Relaxed point defects in CsInTe2 (C2/c)

Each is one defect in a periodic cell, named by the atoms that it adds and removes. Nearby atoms may have rearranged, and its site needn't be the most stable one. Unless it was free, the lattice is the bulk crystal's, which may come from another functional.

Zn in place of one In atom (Cs16In15Te32Zn, charge -1), relaxed in r2SCAN+rVV10:
64
Lattice="12.3865 0 0.0027 0 12.3867 0 -3.0939 0 17.8947" pbc="T T T"
Te 8.437 6.819 1.183
Te 5.283 10.001 1.232
Te 2.277 0.836 1.287
Te 11.642 3.782 1.293
Cs 5.358 3.767 1.905
Cs 11.814 10.205 1.895
Cs 8.652 0.914 2.068
Cs 2.271 6.918 2.066
In 10.085 5.353 2.947
In 6.949 8.477 2.885
Zn 0.763 2.332 2.964
In 3.825 11.657 2.969
Te 8.758 10.037 4.317
Te 2.463 3.774 4.409
Te 5.442 6.723 4.44
Te -0.647 0.636 4.453
Te 5.433 0.936 4.542
Te 11.573 7.181 4.463
Te 8.315 3.893 4.564
Te 2.165 10.105 4.609
In 0.795 5.383 5.899
In 7.05 11.54 5.939
In 10.139 2.293 5.969
In 3.937 8.475 6.001
Cs 2.271 0.871 6.932
Cs 8.554 6.964 6.907
Cs -0.836 10.121 7.041
Cs 5.317 3.917 7.061
Te 8.606 0.671 7.72
Te -0.789 3.938 7.728
Te 2.327 6.934 7.72
Te 5.657 9.879 7.72
Te 3.858 2.325 10.19
Te 6.973 5.441 10.165
Te 9.986 8.587 10.168
Te 0.755 11.664 10.173
Cs 10.079 2.329 10.764
Cs 3.89 8.54 10.754
Cs 0.808 5.399 10.918
Cs 6.961 11.614 10.929
In 2.316 0.792 11.948
In 5.421 3.881 11.912
In 8.518 6.99 11.929
In -0.805 10.088 11.903
Te 7.187 2.306 13.397
Te -2.279 5.219 13.394
Te 3.871 5.646 13.418
Te 0.981 8.517 13.364
Te 3.884 11.406 13.427
Te 10.037 11.845 13.434
Te 0.577 2.366 13.457
Te 6.761 8.533 13.454
In 5.438 0.774 14.934
In -0.746 6.978 14.917
In 2.352 3.895 14.969
In 8.523 10.074 14.967
Cs 7.022 5.386 15.934
Cs 0.744 11.631 15.937
Cs -2.32 2.346 16.106
Cs 3.854 8.531 16.074
Te 3.923 2.336 16.675
Te 0.814 5.482 16.696
Te -2.282 8.516 16.663
Te 6.947 11.606 16.711

Zn in place of one In atom (Cs16In15Te32Zn, charge +1), relaxed in r2SCAN+rVV10:
64
Lattice="12.3865 0 0.0027 0 12.3867 0 -3.0939 0 17.8947" pbc="T T T"
Te 8.476 6.916 1.237
Te 5.388 10.137 1.23
Te 2.744 1.273 1.298
Te 11.813 4.178 1.282
Cs 5.685 4.008 1.798
Cs 11.309 9.7 1.751
Cs 8.245 0.607 1.936
Cs 2.248 6.978 2.043
In 0.697 2.292 2.876
In 6.864 8.487 2.938
In 3.889 11.716 2.99
In 10.089 5.482 3.057
Te 11.521 0.367 4.081
Te 2.074 10.123 4.367
Te 5.299 6.72 4.458
Te 8.622 10.021 4.48
Te 5.398 1.076 4.58
Te 8.367 3.906 4.571
Te 11.518 7.23 4.667
Te 1.933 3.584 5.189
In 10.125 2.115 5.718
In 3.791 8.561 5.945
In 6.97 11.663 6.004
Zn 0.707 5.858 6.08
Cs 8.306 7.15 6.974
Cs 2.637 0.333 7.145
Te -0.064 3.383 7.142
Cs -0.805 10.157 7.103
Cs 5.343 3.971 7.163
Te 8.726 0.714 7.698
Te 2.245 7.069 7.74
Te 5.466 10.015 7.695
Te 3.706 2.451 10.173
Te 6.994 5.457 10.186
Te 10.036 8.508 10.158
Te 0.648 11.771 10.198
Cs 10.166 2.325 10.811
Cs 3.958 8.461 10.797
Cs 0.814 5.397 10.932
Cs 7.04 11.527 10.916
In 5.389 3.89 11.884
In -0.801 10.068 11.888
In 2.287 0.833 11.967
In 8.538 6.991 11.969
Te 7.18 2.282 13.284
Te 1.001 8.509 13.328
Te -2.273 5.22 13.437
Te 3.862 5.649 13.421
Te 3.899 11.417 13.357
Te 10.036 11.823 13.404
Te 0.554 2.374 13.521
Te 6.775 8.535 13.487
In 5.452 0.776 14.861
In -0.721 6.996 14.912
In 2.34 3.917 14.987
In 8.54 10.082 14.976
Cs 6.939 5.343 15.847
Cs 0.735 11.598 15.861
Cs 3.825 8.513 16.036
Cs -2.425 2.251 16.081
Te 3.973 2.353 16.626
Te 0.835 5.526 16.723
Te -2.19 8.602 16.666
Te 7.012 11.705 16.684

Zn in place of one In atom (Cs16In15Te32Zn, atomic moments summing to 0.6 μB), relaxed in r2SCAN+rVV10:
64
Lattice="12.3865 0 0.0027 0 12.3867 0 -3.0939 0 17.8947" pbc="T T T"
Te 8.31 6.691 1.145
Te 2.296 0.834 1.243
Te 11.595 3.816 1.234
Te 5.194 9.925 1.198
Cs 5.227 3.709 1.867
Cs 11.875 10.366 1.867
Cs 8.73 0.938 2.049
Cs 2.21 6.819 2.036
Zn 0.733 2.352 2.724
In 6.893 8.423 2.816
In 10.021 5.361 2.929
In 3.827 11.623 2.945
Te 8.739 10.004 4.238
Te 5.375 6.67 4.417
Te 11.55 7.199 4.379
Te 5.467 0.925 4.454
Te 8.267 3.864 4.515
Te 2.137 10.066 4.543
Te -0.359 0.923 4.74
Te 2.181 3.502 4.695
In 7.068 11.529 5.872
In 0.606 5.436 5.999
In 3.897 8.446 5.961
In 10.081 2.446 6.084
Cs 8.455 7.04 6.876
Cs 5.305 3.922 7.093
Cs -0.816 10.085 7.051
Cs 2.75 0.4 7.161
Te 5.611 9.907 7.648
Te 8.684 0.577 7.669
Te 2.306 6.917 7.696
Te -1.146 4.283 7.841
Te 10.012 8.565 10.148
Te 3.739 2.461 10.201
Te 6.983 5.439 10.157
Te 0.668 11.752 10.175
Cs 10.115 2.28 10.801
Cs 3.951 8.46 10.761
Cs 7.03 11.557 10.923
Cs 0.829 5.393 10.976
In 5.409 3.913 11.918
In 8.544 6.978 11.919
In -0.806 10.083 11.894
In 2.286 0.834 11.953
Te 7.173 2.29 13.345
Te 0.996 8.534 13.35
Te -2.26 5.228 13.41
Te 6.787 8.534 13.437
Te 3.897 11.427 13.353
Te 10.04 11.825 13.444
Te 0.578 2.382 13.524
Te 3.886 5.665 13.46
In 5.428 0.779 14.906
In -0.728 7.003 14.92
In 2.373 3.912 15.01
In 8.53 10.062 14.979
Cs 7.013 5.4 15.872
Cs 0.771 11.614 15.881
Cs -2.385 2.308 16.048
Cs 3.902 8.597 16.039
Te 3.968 2.348 16.695
Te 0.874 5.563 16.711
Te -2.264 8.533 16.69
Te 6.926 11.603 16.694
